Relaxed structures from a DFT study of one NO molecule in organosilicate glass (SiCOH) with two methyl groups to three Si (modelled as Si27C18O45H54)

They can include metastable forms, forms that only their symmetry keeps from distorting, and reference structures, such as a clean host or a free molecule. Many lattices were held, and may come from another functional. Learned potentials proposed many of the starting structures, and made any amorphous part.

A cell of the film with one added NO (18 C, 54 H, 1 N, 46 O and 27 Si atoms, net moment 1 μB), relaxed in r2SCAN+rVV10:
146
Lattice="12.1381 -0.1756 0.0355 -0.1779 12.2876 0.3125 0.0369 0.3095 12.2571" pbc="T T T"
O 1.082 7.272 0.213
H 10.784 5.116 0.324
H 3.968 9.557 0.6
C 4.428 10.552 0.561
H 9.263 3.093 0.66
O 1.915 11.773 0.676
C 9.834 2.179 0.843
H 9.124 1.362 1.013
Si 10.635 9.292 1.016
H 5.427 10.488 1
O 4.116 0.995 1.071
O 7.103 4.497 1.126
O 4.664 6.822 1.248
Si 5.515 1.752 1.298
H 11.964 4.288 1.337
C 11.305 5.157 1.285
O 11.696 10.509 1.281
H 8.257 8.871 1.366
H 8.593 10.61 1.355
Si 3.344 11.763 1.421
Si 0.11 6.887 1.465
O 11.21 7.945 1.703
C 8.968 9.638 1.692
O 6.635 0.68 1.8
H 10.398 2.322 1.771
H 10.551 5.068 2.076
O 5.423 2.94 2.406
Si 6.519 4.148 2.628
O 1.035 6.728 2.79
Si 4.942 6.773 2.832
H 8.962 9.645 2.784
O 3.141 11.427 2.998
O 5.738 5.433 3.229
O 5.845 8.056 3.249
O 6.413 10.626 3.281
O 8.631 -0.018 3.352
H 8.461 2.833 3.376
O 2.147 9.038 3.38
H 11.459 11.824 3.541
Si 6.851 12.178 3.468
O 3.544 6.797 3.638
C 7.869 3.666 3.768
Si 2.077 7.463 3.769
H 8.54 4.514 3.946
H 0.617 1.349 3.984
Si 2.919 10.271 4.094
H 10.91 10.253 4.103
H 2.232 2.033 4.205
Si 5.851 9.385 4.16
H 0.813 3.083 4.312
O 6.282 0.524 4.443
H 10.862 5.94 4.391
C 11.039 11.298 4.403
C 1.193 2.082 4.551
O 4.349 9.729 4.646
H 7.46 3.355 4.734
H 10.757 7.664 4.763
Si 9.437 11.996 4.949
C 10.875 6.669 5.206
H 11.776 11.308 5.212
O 1.578 7.322 5.291
O 9.752 1.133 5.409
O 2.103 10.823 5.366
O 6.78 9.181 5.466
H 10.008 6.481 5.848
O 8.72 10.912 5.929
O 4.171 0.108 5.953
Si 5.764 0.358 5.986
H 10.115 4.122 6.042
Si 0.306 6.749 6.132
O 6.698 6.071 6.211
Si 1.128 1.817 6.373
H 5.656 2.75 6.488
O 0.652 5.207 6.526
Si 7.425 10.195 6.586
H 3.769 5.504 6.745
Si 2.658 11.579 6.714
O 1.719 0.377 6.836
Si 10.164 1.816 6.831
C 9.676 3.587 6.888
H 8.594 3.742 6.869
O 11.765 1.704 7.024
C 6.106 1.873 6.967
O 6.32 11.339 6.955
H 7.177 2.039 7.1
O 2.013 2.992 7.078
N 6.887 6.195 7.354
O 0.195 7.661 7.466
Si 1.692 4.504 7.575
C 3.265 5.452 7.717
H 8.585 8.408 7.727
H 3.714 9.633 7.746
H 10.074 4.035 7.805
O 9.411 0.984 8.007
H 5.656 1.772 7.962
C 7.895 9.198 8.044
H 3.081 6.476 8.057
C 2.991 10.39 8.069
H 3.949 4.978 8.432
H 2.072 9.882 8.373
H 7.013 8.727 8.485
H 8.399 9.789 8.812
H 3.396 10.9 8.949
O 0.884 4.428 8.986
H 9.724 6.83 9.006
Si 12.034 7.68 9.076
O 11.751 9.273 9.287
Si 9.438 0.358 9.499
H 7.169 4.139 9.62
H 10.84 5.605 9.636
C 10.599 6.673 9.647
H 6.969 11.766 9.642
O 1.254 7.464 9.846
O 10.101 11.249 9.765
H 2.116 1.752 10.054
H 6.324 7.582 10.127
H 3.364 3.002 10.218
H 7.192 0.987 10.262
H 8.085 5.415 10.429
Si 11.219 10.287 10.414
C 7.54 12.331 10.386
O 10.187 1.395 10.493
Si 1.137 3.955 10.52
C 2.413 2.639 10.625
C 7.683 4.405 10.552
H 8.523 3.715 10.674
H 10.314 6.959 10.665
O 0.292 11.361 10.997
O 11.834 3.325 11.159
Si 1.853 6.866 11.217
O 3.435 7.181 11.22
C 6.187 7.865 11.175
H 5.954 8.933 11.217
O 1.612 5.275 11.35
H 7.537 11.762 11.323
O 10.572 9.427 11.643
Si 11.009 2.049 11.727
H 2.594 2.339 11.661
O 5.19 5.251 11.672
H 7.143 7.707 11.689
H 4.565 11.137 11.762
Si 6.497 4.31 11.95
Si 4.856 6.835 11.915
O 6.022 2.753 12.158
O 12.096 0.981 12.292
Si 0.42 11.972 12.504

A cell of the film with one added NO (18 C, 54 H, 1 N, 46 O and 27 Si atoms, net moment 1 μB), relaxed in r2SCAN+rVV10:
146
Lattice="12.1381 -0.1756 0.0355 -0.1779 12.2876 0.3125 0.0369 0.3095 12.2571" pbc="T T T"
O 1.076 7.275 0.21
H 10.794 5.113 0.318
H 3.973 9.544 0.619
C 4.432 10.539 0.572
H 9.264 3.083 0.669
O 1.919 11.763 0.68
C 9.844 2.176 0.856
H 9.143 1.354 1.039
Si 10.636 9.29 1.02
H 5.431 10.479 1.009
O 4.121 0.986 1.073
O 7.108 4.488 1.118
O 4.683 6.83 1.242
Si 5.521 1.743 1.296
C 11.303 5.158 1.285
O 11.694 10.509 1.284
H 11.96 4.287 1.35
H 8.257 8.871 1.372
H 8.597 10.609 1.353
Si 3.347 11.754 1.427
Si 0.11 6.887 1.466
O 11.213 7.946 1.712
C 8.97 9.638 1.694
O 6.64 0.669 1.797
H 10.413 2.332 1.779
H 10.54 5.076 2.067
O 5.432 2.931 2.405
Si 6.527 4.141 2.622
O 1.041 6.722 2.786
Si 4.953 6.771 2.827
H 8.966 9.65 2.786
O 3.142 11.423 3.005
O 5.745 5.426 3.22
O 5.857 8.049 3.253
O 6.425 10.621 3.289
O 8.637 -0.015 3.354
H 8.474 2.834 3.365
O 2.153 9.032 3.378
Si 6.858 12.175 3.469
O 3.552 6.791 3.628
H 11.467 11.828 3.55
C 7.878 3.662 3.76
Si 2.085 7.455 3.764
H 8.546 4.512 3.942
H 0.511 1.444 3.982
Si 2.924 10.262 4.097
H 10.921 10.258 4.117
H 2.171 2.026 4.165
Si 5.859 9.378 4.164
H 0.82 3.155 4.339
O 6.286 0.525 4.44
H 10.864 5.936 4.396
C 11.046 11.306 4.412
C 1.147 2.128 4.545
O 4.356 9.721 4.644
H 7.471 3.345 4.725
H 10.772 7.666 4.748
Si 9.439 11.998 4.954
C 10.883 6.675 5.202
H 11.781 11.321 5.223
O 1.59 7.308 5.286
O 9.747 1.132 5.421
O 2.108 10.804 5.373
O 6.782 9.174 5.473
H 10.015 6.501 5.848
O 4.171 0.105 5.943
O 8.72 10.908 5.924
Si 5.764 0.358 5.982
H 10.103 4.126 6.055
Si 0.313 6.752 6.13
O 6.703 6.069 6.184
Si 1.114 1.833 6.364
H 5.656 2.75 6.482
O 0.646 5.21 6.534
Si 7.427 10.194 6.588
H 3.762 5.512 6.745
Si 2.654 11.586 6.709
O 1.709 0.388 6.801
Si 10.157 1.818 6.841
C 9.662 3.586 6.897
H 8.58 3.736 6.873
O 11.759 1.713 7.035
C 6.101 1.873 6.964
O 6.321 11.339 6.952
H 7.172 2.038 7.103
O 2.012 2.996 7.072
N 6.983 6.156 7.312
O 0.207 7.673 7.458
Si 1.69 4.505 7.577
C 3.263 5.456 7.718
H 8.602 8.421 7.734
H 10.053 4.035 7.818
H 3.713 9.671 7.798
O 9.409 0.984 8.02
H 5.646 1.773 7.956
C 7.902 9.203 8.048
H 3.077 6.48 8.061
C 2.979 10.428 8.093
H 3.95 4.982 8.429
H 2.06 9.92 8.397
H 7.026 8.722 8.489
H 8.398 9.8 8.818
O 0.886 4.423 8.989
H 9.731 6.821 8.982
H 3.366 10.964 8.967
Si 12.038 7.681 9.069
O 11.753 9.272 9.288
Si 9.435 0.352 9.509
H 7.16 4.115 9.614
H 10.849 5.601 9.617
C 10.603 6.668 9.628
H 6.964 11.765 9.639
O 1.254 7.461 9.844
O 10.102 11.245 9.771
H 2.116 1.748 10.064
H 6.297 7.564 10.098
H 3.362 3.001 10.221
H 7.19 0.971 10.284
H 8.056 5.418 10.403
Si 11.221 10.283 10.417
C 7.536 12.318 10.392
O 10.178 1.386 10.51
Si 1.134 3.951 10.524
C 7.673 4.402 10.54
C 2.412 2.638 10.632
H 10.311 6.951 10.645
H 8.527 3.729 10.667
O 0.295 11.357 11
C 6.179 7.852 11.147
O 11.829 3.32 11.158
Si 1.849 6.864 11.217
O 3.431 7.174 11.225
H 5.947 8.92 11.186
H 7.535 11.733 11.32
O 1.603 5.274 11.353
H 7.143 7.697 11.645
O 10.577 9.421 11.646
Si 11.011 2.044 11.735
H 2.596 2.341 11.668
O 5.185 5.243 11.676
H 4.565 11.118 11.771
Si 6.495 4.303 11.945
Si 4.856 6.829 11.91
O 6.023 2.744 12.155
O 12.105 0.98 12.292
Si 0.424 11.969 12.507

A cell of the film (18 C, 54 H, 45 O and 27 Si atoms), relaxed in r2SCAN+rVV10:
144
Lattice="12.1381 -0.1756 0.0355 -0.1779 12.2876 0.3125 0.0369 0.3095 12.2571" pbc="T T T"
H 10.814 5.123 0.311
C 4.416 10.603 0.539
H 9.264 3.148 0.62
H 3.96 9.606 0.59
O 1.908 11.828 0.667
C 9.816 2.223 0.805
H 9.09 1.418 0.965
Si 10.646 9.31 0.994
H 5.421 10.545 0.965
O 4.117 1.044 1.06
O 7.104 4.546 1.096
O 4.631 6.806 1.225
Si 5.516 1.805 1.279
H 11.999 4.306 1.327
C 11.335 5.172 1.271
O 11.706 10.527 1.264
H 8.602 10.62 1.338
Si 0.133 6.909 1.441
H 8.271 8.88 1.353
Si 3.339 11.813 1.408
H 10.372 2.353 1.739
O 11.225 7.96 1.673
C 8.981 9.65 1.675
O 6.643 0.742 1.782
H 10.582 5.083 2.062
O 5.424 2.997 2.384
Si 6.531 4.195 2.603
O 1.059 6.763 2.766
Si 4.944 6.804 2.802
H 8.98 9.659 2.768
O 3.138 11.472 2.984
O 5.768 5.485 3.219
O 5.838 8.109 3.165
O 6.414 10.674 3.216
O 8.645 0.009 3.311
H 8.465 2.856 3.322
O 2.166 9.074 3.362
Si 6.864 12.218 3.435
H 11.478 11.89 3.506
O 3.561 6.832 3.633
C 7.889 3.695 3.724
Si 2.093 7.499 3.752
H 0.737 1.345 3.938
H 8.575 4.533 3.893
Si 5.866 9.426 4.093
Si 2.935 10.308 4.076
H 10.948 10.308 4.055
H 2.321 2.083 4.2
H 0.866 3.087 4.256
O 6.307 0.542 4.427
H 10.882 5.974 4.351
C 11.063 11.352 4.362
C 1.27 2.101 4.515
O 4.374 9.771 4.61
H 7.492 3.386 4.696
H 10.775 7.699 4.72
Si 9.452 12.031 4.909
C 10.888 6.705 5.166
H 11.796 11.366 5.175
O 1.586 7.359 5.272
O 9.753 1.169 5.369
O 6.82 9.207 5.376
O 2.126 10.847 5.358
H 10.016 6.518 5.8
O 4.204 0.119 5.943
O 8.748 10.938 5.888
Si 5.798 0.357 5.972
H 10.131 4.155 6.01
Si 0.31 6.784 6.104
Si 1.163 1.848 6.337
H 5.715 2.743 6.498
O 0.655 5.241 6.498
Si 7.458 10.192 6.524
Si 2.683 11.605 6.704
O 1.753 0.414 6.821
Si 10.186 1.846 6.787
H 3.782 5.535 6.763
C 9.7 3.617 6.857
H 8.618 3.773 6.851
O 6.347 11.322 6.919
O 11.789 1.73 6.955
C 6.154 1.857 6.969
H 7.226 2.012 7.107
O 2.026 3.033 7.052
O 0.185 7.692 7.44
Si 1.688 4.539 7.554
H 8.752 8.483 7.622
C 3.253 5.497 7.722
H 3.72 9.655 7.75
H 10.11 4.059 7.772
C 7.942 9.147 7.945
O 9.447 1.009 7.969
H 5.701 1.751 7.961
H 3.055 6.525 8.042
C 3.001 10.418 8.065
H 7.1 8.526 8.263
H 2.077 9.918 8.366
H 3.92 5.037 8.461
H 8.303 9.724 8.8
H 3.405 10.93 8.945
O 0.865 4.448 8.956
H 9.718 6.902 9.03
Si 12.041 7.714 9.053
O 11.769 9.308 9.268
Si 9.45 0.386 9.461
H 7.2 4.22 9.589
H 10.834 5.643 9.592
C 10.608 6.713 9.639
H 6.98 11.799 9.584
O 10.103 11.271 9.74
O 1.263 7.49 9.813
H 2.096 1.767 10.023
H 6.334 7.749 10.148
H 7.196 1.025 10.194
H 3.353 3.01 10.162
C 7.544 12.368 10.33
Si 11.226 10.318 10.393
O 10.19 1.423 10.463
Si 1.134 3.977 10.488
C 7.714 4.434 10.534
H 8.156 5.432 10.452
C 2.405 2.656 10.585
H 8.527 3.709 10.64
H 10.36 6.975 10.673
O 0.293 11.4 10.98
O 11.836 3.352 11.141
Si 1.866 6.89 11.182
O 3.446 7.211 11.177
C 6.193 7.943 11.215
O 1.625 5.298 11.309
H 5.964 9.005 11.34
H 7.532 11.805 11.271
H 2.598 2.362 11.62
O 5.218 5.298 11.608
O 10.582 9.454 11.619
Si 11 2.079 11.703
H 7.146 7.742 11.718
H 4.535 11.183 11.737
Si 6.511 4.349 11.918
Si 4.86 6.87 11.887
O 6.02 2.799 12.135
O 12.073 1.007 12.285
O 1.135 7.6 12.44
Si 0.415 12.007 12.491

A cell of the film with one added NO (18 C, 54 H, 1 N, 46 O and 27 Si atoms, net moment 1 μB), relaxed in r2SCAN+rVV10:
146
Lattice="12.2926 -0.1886 -0.4651 -0.1906 12.2777 -0.1508 -0.4662 -0.141 12.1896" pbc="T T T"
C 3.064 7.046 -0.195
O 5.137 8.951 -0.17
O 11.069 10.467 -0.247
O 10.475 2.597 0.001
Si 2.154 11.359 -0.031
Si 5.016 0.531 0.051
H 9.01 5.23 0.061
H 3.756 6.307 0.225
H 2.063 6.814 0.18
O 0.797 2.446 0.29
H 10.748 5.309 0.345
Si 3.598 8.731 0.293
H 8.738 12.11 0.337
O 3.554 0.066 0.567
O 5.444 3.661 0.611
Si 11.799 2.078 0.794
O 7.953 2.739 0.764
C 9.775 5.59 0.758
Si 9.623 7.397 0.939
O 7.122 10.235 0.977
Si 11.837 11.221 0.952
O 11.619 0.497 1.126
O 1.141 11.239 1.218
O 5.864 1.165 1.287
Si 6.477 2.683 1.41
O 8.112 7.814 1.407
H 9.637 5.058 1.701
O 3.459 8.976 1.884
O 10.657 8.021 2.058
Si 7.641 9.203 2.112
C 12.041 3.01 2.362
O 11.449 10.553 2.37
H -0.109 4.269 2.645
H 7.408 0.105 2.933
O 6.568 3.125 2.949
H 1.88 6.44 2.87
H 0.744 7.8 2.892
O 8.945 9.835 2.85
H 2.556 0.491 3.024
H 11.175 2.894 3.022
Si 10.509 9.375 2.976
H 3.539 3.438 3.07
O 6.47 8.958 3.174
H 0.632 2.824 3.355
C 1.618 7.37 3.388
Si 3.065 8.504 3.387
H 4.134 5.038 3.554
H 9.015 4.491 3.793
C 4.014 4 3.882
C 7.634 0.185 4
O 4.331 7.679 4.002
C 2.331 0.377 4.088
H 8.019 11.581 4.14
H 1.263 0.158 4.195
H 8.27 1.065 4.151
Si 5.652 3.276 4.303
O 2.768 9.839 4.261
O 6.739 6.633 4.359
H 1.331 7.103 4.41
Si 5.882 8.014 4.361
O 4.755 11.569 4.381
H 9.726 5.968 4.468
H 2.542 1.325 4.593
H 3.337 3.993 4.743
C 9.117 5.09 4.704
C 10.987 9.1 4.726
Si 3.171 11.349 4.717
Si 6.116 0.315 5.019
O 5.481 1.818 4.99
H 10.416 8.286 5.185
O 6.497 4.204 5.334
Si 7.439 5.529 5.327
H -0.239 9.056 5.27
H 10.798 10.01 5.305
H 9.658 4.486 5.441
H 5.337 9.761 5.947
C 5.959 8.864 5.978
H 6.976 9.167 6.237
O 2.97 11.45 6.325
O 6.518 -0.03 6.556
H 8.427 2.214 6.64
O 0.959 2.763 6.684
H 4.484 5.264 6.695
O 7.501 6.129 6.828
H 5.593 8.219 6.782
H 11.878 0.362 7.283
N 0.37 3.594 7.251
H 3.612 3.861 7.336
C 8.862 2.219 7.645
C 4.078 4.815 7.605
H 9.531 3.082 7.72
H 3.237 8.689 7.727
H 9.468 1.314 7.753
Si 3.174 11.127 7.896
H 3.295 5.476 7.995
H 1.579 9.258 7.967
Si 6.211 11.84 7.955
C 11.956 -0.259 8.181
H -0.49 11.16 8.175
C 2.62 9.412 8.274
O 7.302 10.688 8.282
O 4.737 11.293 8.302
O 6.431 3.399 8.448
H 9.962 5.883 8.419
Si 7.588 6.477 8.411
O 7.605 8.09 8.558
H 11.041 -0.136 8.771
O 2.521 -0.038 8.88
Si 7.511 2.282 8.898
Si 5.377 4.554 8.88
O 6.751 0.849 9.018
C 9.128 5.759 9.119
O 6.235 5.919 9.138
H 9.019 4.694 9.334
H 11.417 7.72 9.302
H 2.696 9.194 9.343
Si 7.699 9.509 9.306
Si 1.151 0.355 9.643
H 11.419 3.985 9.833
H 0.627 4.98 9.806
O 9.224 9.761 9.787
O 1.192 1.945 9.989
C 11.725 8.465 10.044
H -0.001 9.437 9.999
H 9.396 6.251 10.057
O 4.649 4.113 10.262
O 8.091 2.665 10.378
C 0.122 4.479 10.638
O 6.71 9.513 10.576
H 2.596 6.774 10.907
Si 10.246 9.145 10.891
O 0.882 11.805 10.894
H 9.201 -0.207 11.074
O 4.389 1.583 11.139
H 7.449 -0.104 11.232
Si 1.067 3.012 11.216
H 0.113 8.167 11.213
Si 4.136 3.174 11.448
H -0.013 5.213 11.438
O 5.109 11.385 11.47
C 8.392 0.177 11.701
O 2.564 3.433 11.704
O 9.469 7.962 11.695
Si 8.492 1.996 11.813
O 2.248 9.757 11.756
Si 5.787 9.95 11.806

A cell of the film with one added NO (18 C, 54 H, 1 N, 46 O and 27 Si atoms, net moment 1 μB), relaxed in r2SCAN+rVV10:
146
Lattice="12.2926 -0.1886 -0.4651 -0.1906 12.2777 -0.1508 -0.4662 -0.141 12.1896" pbc="T T T"
C 3.067 7.044 -0.204
O 5.137 8.95 -0.167
O 11.072 10.464 -0.244
O 10.473 2.599 0.003
Si 2.154 11.358 -0.028
Si 5.017 0.529 0.05
H 9.012 5.23 0.063
H 3.759 6.305 0.215
H 2.066 6.808 0.169
O 0.793 2.446 0.278
H 10.749 5.307 0.348
Si 3.598 8.727 0.293
H 8.741 12.108 0.336
O 3.555 0.065 0.566
O 5.441 3.658 0.612
Si 11.801 2.079 0.79
O 7.95 2.738 0.764
C 9.776 5.589 0.76
Si 9.626 7.396 0.94
O 7.124 10.234 0.977
Si 11.839 11.222 0.955
O 11.62 0.498 1.123
O 1.143 11.241 1.223
O 5.864 1.162 1.288
Si 6.474 2.68 1.411
O 8.114 7.814 1.407
H 9.637 5.056 1.703
O 3.455 8.965 1.884
O 10.659 8.022 2.059
Si 7.642 9.202 2.112
C 12.051 3.011 2.357
O 11.448 10.556 2.373
H -0.106 4.27 2.64
H 7.405 0.099 2.934
H 1.881 6.432 2.872
H 0.742 7.79 2.903
O 8.945 9.834 2.852
H 2.546 0.496 3.045
H 11.19 2.889 3.022
O 6.564 3.122 2.951
Si 10.51 9.376 2.978
H 3.535 3.425 3.082
O 6.47 8.957 3.173
H 0.647 2.827 3.344
C 1.619 7.36 3.393
Si 3.064 8.497 3.389
H 4.126 5.029 3.56
H 9.013 4.492 3.787
C 4.011 3.991 3.891
C 7.631 0.179 4
O 4.332 7.676 4.004
C 2.321 0.372 4.108
H 8.017 11.575 4.14
H 1.255 0.146 4.213
H 8.267 1.059 4.15
Si 5.652 3.272 4.308
O 2.766 9.834 4.26
O 6.741 6.633 4.359
H 1.337 7.088 4.416
Si 5.883 8.013 4.361
O 4.751 11.568 4.382
H 9.72 5.974 4.455
H 2.527 1.317 4.623
C 9.117 5.093 4.697
C 10.988 9.099 4.727
Si 3.168 11.342 4.723
H 3.336 3.983 4.754
Si 6.115 0.31 5.021
O 5.485 1.815 4.996
H 10.415 8.288 5.187
O 6.498 4.204 5.334
Si 7.441 5.528 5.326
H -0.238 9.051 5.27
H 10.804 10.011 5.306
H 9.666 4.493 5.431
H 5.337 9.757 5.95
C 5.961 8.862 5.978
H 6.977 9.167 6.237
O 2.976 11.432 6.333
O 6.518 -0.038 6.557
H 8.427 2.206 6.639
N 0.803 2.954 6.73
H 4.49 5.262 6.696
O 7.505 6.126 6.827
H 5.597 8.215 6.782
O 0.229 3.879 7.144
H 11.896 0.352 7.275
H 3.6 3.874 7.348
C 8.863 2.219 7.644
C 4.082 4.823 7.611
H 9.523 3.09 7.715
H 3.248 8.674 7.738
H 9.477 1.32 7.756
Si 3.181 11.112 7.904
H 3.31 5.497 8
H 1.589 9.241 7.976
Si 6.215 11.835 7.957
H -0.481 11.149 8.167
C 2.63 9.396 8.283
O 7.309 10.685 8.284
O 4.744 11.283 8.308
O 6.431 3.395 8.447
H 9.967 5.869 8.408
Si 7.595 6.474 8.41
C -0.327 -0.081 8.638
O 7.612 8.087 8.559
H 11.047 -0.144 8.757
O 2.528 -0.054 8.888
Si 7.512 2.279 8.898
Si 5.382 4.553 8.882
O 6.754 0.845 9.017
C 9.137 5.755 9.114
O 6.245 5.915 9.141
H 9.024 4.692 9.338
H 11.42 7.72 9.302
Si 7.703 9.505 9.308
H 2.704 9.179 9.353
Si 1.155 0.345 9.642
H 11.426 3.98 9.808
H 0.64 4.975 9.791
O 9.227 9.758 9.791
O 1.196 1.936 9.98
H 9.413 6.252 10.047
C 11.729 8.463 10.044
H 0.002 9.435 10
O 4.654 4.111 10.264
O 8.091 2.664 10.379
C 0.128 4.473 10.618
O 6.712 9.509 10.576
H 2.602 6.776 10.898
Si 10.25 9.142 10.894
O 0.879 11.802 10.897
H 9.203 -0.205 11.072
O 4.393 1.58 11.138
H 7.45 -0.106 11.233
Si 1.068 3.006 11.205
H 0.117 8.164 11.212
Si 4.136 3.171 11.447
H -0.012 5.208 11.417
O 5.11 11.383 11.47
C 8.393 0.176 11.701
O 2.563 3.428 11.697
O 9.475 7.957 11.696
Si 8.491 1.996 11.814
O 2.248 9.755 11.759
Si 5.789 9.948 11.806

A cell of the film with one added NO (18 C, 54 H, 1 N, 46 O and 27 Si atoms, net moment 1 μB), relaxed in r2SCAN+rVV10:
146
Lattice="12.2926 -0.1886 -0.4651 -0.1906 12.2777 -0.1508 -0.4662 -0.141 12.1896" pbc="T T T"
C 3.079 7.048 -0.199
O 5.15 8.952 -0.169
O 11.069 10.456 -0.242
O 10.476 2.581 -0.029
Si 2.152 11.355 -0.037
Si 5.016 0.537 0.056
H 8.984 5.229 0.063
H 3.773 6.307 0.212
H 2.08 6.811 0.18
O 0.8 2.441 0.31
H 10.726 5.294 0.325
Si 3.612 8.732 0.295
H 8.756 12.089 0.301
O 3.545 0.076 0.549
O 5.476 3.667 0.622
Si 11.787 2.07 0.793
O 7.968 2.705 0.782
C 9.76 5.581 0.751
Si 9.62 7.389 0.938
O 7.127 10.235 0.993
Si 11.839 11.214 0.953
O 11.612 0.488 1.127
O 1.143 11.237 1.216
O 5.851 1.165 1.305
Si 6.49 2.673 1.425
O 8.112 7.81 1.413
H 9.629 5.045 1.694
O 3.473 8.977 1.886
O 10.66 8.008 2.055
Si 7.647 9.199 2.123
H 12.12 4.079 2.183
C 11.991 3.007 2.362
O 11.458 10.541 2.372
H 1.897 6.436 2.836
H 7.408 0.091 2.93
H 0.752 7.789 2.877
O 8.956 9.825 2.86
H 2.557 0.484 3.036
H 11.115 2.877 3.007
O 6.587 3.115 2.964
Si 10.519 9.361 2.976
H 3.552 3.431 3.091
O 6.481 8.952 3.191
H 0.577 2.835 3.373
C 1.629 7.357 3.367
Si 3.071 8.495 3.384
H 4.164 5.033 3.548
H 9.027 4.528 3.788
C 4.036 4.001 3.893
C 7.634 0.172 3.997
O 4.336 7.67 4.001
C 2.323 0.359 4.096
H 8.269 1.053 4.146
H 8.021 11.569 4.137
H 1.257 0.128 4.191
Si 5.669 3.268 4.316
O 2.769 9.824 4.267
O 6.739 6.625 4.38
H 1.345 7.068 4.385
Si 5.884 8.006 4.372
O 4.752 11.562 4.38
H 9.719 6.006 4.478
H 2.519 1.307 4.61
C 9.127 5.113 4.709
C 11.009 9.072 4.721
Si 3.17 11.335 4.723
H 3.361 4.015 4.755
Si 6.118 0.302 5.019
O 5.49 1.809 4.998
H 10.401 8.294 5.194
H -0.23 8.969 5.249
O 6.516 4.192 5.349
Si 7.447 5.525 5.345
H 10.881 9.993 5.299
H 9.686 4.505 5.428
C 5.948 8.853 5.991
H 5.322 9.747 5.961
H 6.962 9.159 6.257
O 2.975 11.437 6.332
O 6.522 -0.052 6.553
H 8.403 2.145 6.65
H 4.478 5.283 6.712
N 0.487 5.856 6.757
O 7.51 6.115 6.849
H 5.581 8.203 6.791
H 11.935 0.442 7.279
H 3.507 3.971 7.408
O 0.01 6.734 7.358
C 4.059 4.888 7.641
C 8.83 2.257 7.652
H 9.412 3.184 7.669
H 3.214 8.67 7.695
H 9.518 1.423 7.822
Si 3.184 11.105 7.902
H 3.346 5.623 8.034
H 1.569 9.253 7.981
Si 6.218 11.823 7.952
H -0.469 11.218 8.117
C 2.618 9.39 8.267
O 7.318 10.681 8.284
O 4.75 11.259 8.3
H 9.975 5.878 8.441
Si 7.598 6.47 8.431
O 6.373 3.382 8.459
C -0.304 -0.022 8.621
O 7.604 8.083 8.572
H 11.067 -0.092 8.736
O 2.547 -0.06 8.899
Si 7.477 2.285 8.903
Si 5.359 4.567 8.902
O 6.746 0.837 9.011
C 9.14 5.757 9.14
O 6.252 5.908 9.165
H 11.433 7.678 9.343
H 2.714 9.155 9.331
Si 7.711 9.505 9.313
H 9.031 4.693 9.364
Si 1.174 0.353 9.65
H 11.447 3.965 9.843
H 0.661 4.938 9.796
O 9.24 9.748 9.783
O 1.246 1.932 10.028
H -0.004 9.411 9.989
H 9.406 6.255 10.076
C 11.736 8.447 10.06
O 4.624 4.137 10.284
O 8.053 2.669 10.385
C 0.151 4.462 10.64
O 6.728 9.525 10.588
H 2.605 6.784 10.903
Si 10.253 9.133 10.895
O 0.869 11.779 10.885
H 9.2 -0.208 11.031
O 4.409 1.595 11.149
H 7.449 -0.116 11.211
Si 1.09 3.001 11.246
H 0.135 8.179 11.239
H 0.02 5.218 11.42
Si 4.146 3.183 11.474
O 5.115 11.39 11.484
C 8.395 0.165 11.671
O 9.466 7.955 11.695
Si 8.487 1.983 11.803
O 2.577 3.428 11.761
O 2.26 9.756 11.759
Si 5.799 9.955 11.816
